Relaxed structures: Nb5VCoAu

In Nb5VCoAu, every Au atom was replaced by Cu or Ag. Each began in the structure of Nb5VCoAu, and the atoms and the lattice relaxed within its symmetry.

Nb5VCoAu (Pmm2), relaxed in r2SCAN:
{"group": "Pmm2", "cell": {"a": 5.084, "b": 5.106, "c": 5.055}, "sites": [["Au", "1d", 0.5, 0.5, 0.4963], ["Co", "1a", 0, 0, 0.0015], ["Nb", "1b", 0, 0.5, 0.7617], ["Nb", "2e", 0.2422, 0, 0.4949], ["Nb", "2h", 0.5, 0.2444, 0.0018], ["V", "1b", 0, 0.5, 0.2468]]}

Nb5VCoAu (Pmm2), relaxed in PBEsol:
{"group": "Pmm2", "cell": {"a": 5.047, "b": 5.069, "c": 5.015}, "sites": [["Au", "1d", 0.5, 0.5, 0.4958], ["Co", "1a", 0, 0, 0.0024], ["Nb", "1b", 0, 0.5, 0.7625], ["Nb", "2e", 0.242, 0, 0.4954], ["Nb", "2h", 0.5, 0.244, 0.0012], ["V", "1b", 0, 0.5, 0.2461]]}

Nb5VCoCu (Pmm2), relaxed in PBEsol:
{"group": "Pmm2", "cell": {"a": 4.994, "b": 4.996, "c": 4.938}, "sites": [["Co", "1a", 0, 0, 0.9984], ["Cu", "1d", 0.5, 0.5, 0.503], ["Nb", "1c", 0.5, 0, 0.244], ["Nb", "2f", 0.2477, 0.5, 0.9971], ["Nb", "2g", 0, 0.245, 0.5041], ["V", "1c", 0.5, 0, 0.7523]]}

Nb5VCoAg (Pmm2), relaxed in PBEsol:
{"group": "Pmm2", "cell": {"a": 5.048, "b": 5.065, "c": 5.011}, "sites": [["Ag", "1d", 0.5, 0.5, 0.4957], ["Co", "1a", 0, 0, 0.0025], ["Nb", "1b", 0, 0.5, 0.7629], ["Nb", "2e", 0.2418, 0, 0.4955], ["Nb", "2h", 0.5, 0.2439, 0.0011], ["V", "1b", 0, 0.5, 0.2457]]}
